Relaxed crystal structures

Ba2FeO3Br (P4/nmm), relaxed in r2SCAN+U+rVV10:
{"group": "P4/nmm", "origin": 2, "cell": {"a": 4.062, "c": 15.767}, "sites": [["Ba", "2c", 0.25, 0.25, 0.0921], ["Ba", "2c", 0.25, 0.25, 0.3309], ["Fe", "2c", 0.25, 0.25, 0.8026], ["O", "2c", 0.25, 0.25, 0.9222], ["O", "4f", 0.75, 0.25, 0.2178], ["Br", "2c", 0.25, 0.25, 0.5768]]}

HoCrTeO6 (P-31c), relaxed in r2SCAN+U+rVV10:
{"group": "P-31c", "cell": {"a": 5.104, "c": 9.599}, "sites": [["Ho", "2b", 0, 0, 0], ["Cr", "2c", "1/3", "2/3", 0.25], ["Te", "2d", "2/3", "1/3", 0.25], ["O", "12i", 0.0086, 0.3643, 0.639]]}

Li2Mn2Si2O7 (Ama2), relaxed in r2SCAN+U+rVV10:
{"group": "Ama2", "cell": {"a": 13.206, "b": 8.459, "c": 5.006}, "sites": [["Li", "8c", 0.0816, 0.2041, 0], ["Mn", "4a", 0, 0, 0.4761], ["Mn", "4b", 0.25, 0.0173, 0.4706], ["Si", "8c", 0.1367, 0.3564, 0.4984], ["O", "4b", 0.25, 0.2727, 0.5644], ["O", "8c", 0.0561, 0.23, 0.6075], ["O", "8c", 0.1291, 0.0181, 0.1731], ["O", "8c", 0.134, 0.3942, 0.1815]]}

Li2Mn2Si2O7 (Ama2), relaxed in r2SCAN+U+rVV10:
{"group": "Ama2", "cell": {"a": 13.285, "b": 8.825, "c": 5.133}, "sites": [["Mn", "8c", 0.09, 0.2104, 0], ["Li", "4a", 0, 0, 0.5184], ["Li", "4b", 0.25, 0.0336, 0.4531], ["Si", "8c", 0.1408, 0.3713, 0.5003], ["O", "4b", 0.25, 0.2828, 0.549], ["O", "8c", 0.0592, 0.2487, 0.6096], ["O", "8c", 0.1372, 0.023, 0.1766], ["O", "8c", 0.1262, 0.4082, 0.1939]]}

Ca2V3O8 (C2/m), relaxed in r2SCAN+U+rVV10:
{"group": "C2/m", "cell": {"a": 11.089, "b": 6.168, "c": 4.86, "beta": 111.23}, "sites": [["Ca", "4i", 0.2758, 0, 0.8406], ["V", "2a", 0, 0, 0], ["V", "4h", 0, 0.2703, 0.5], ["O", "4i", 0.0999, 0, 0.3944], ["O", "4i", 0.3964, 0, 0.5434], ["O", "8j", 0.1041, 0.2186, 0.8877]]}
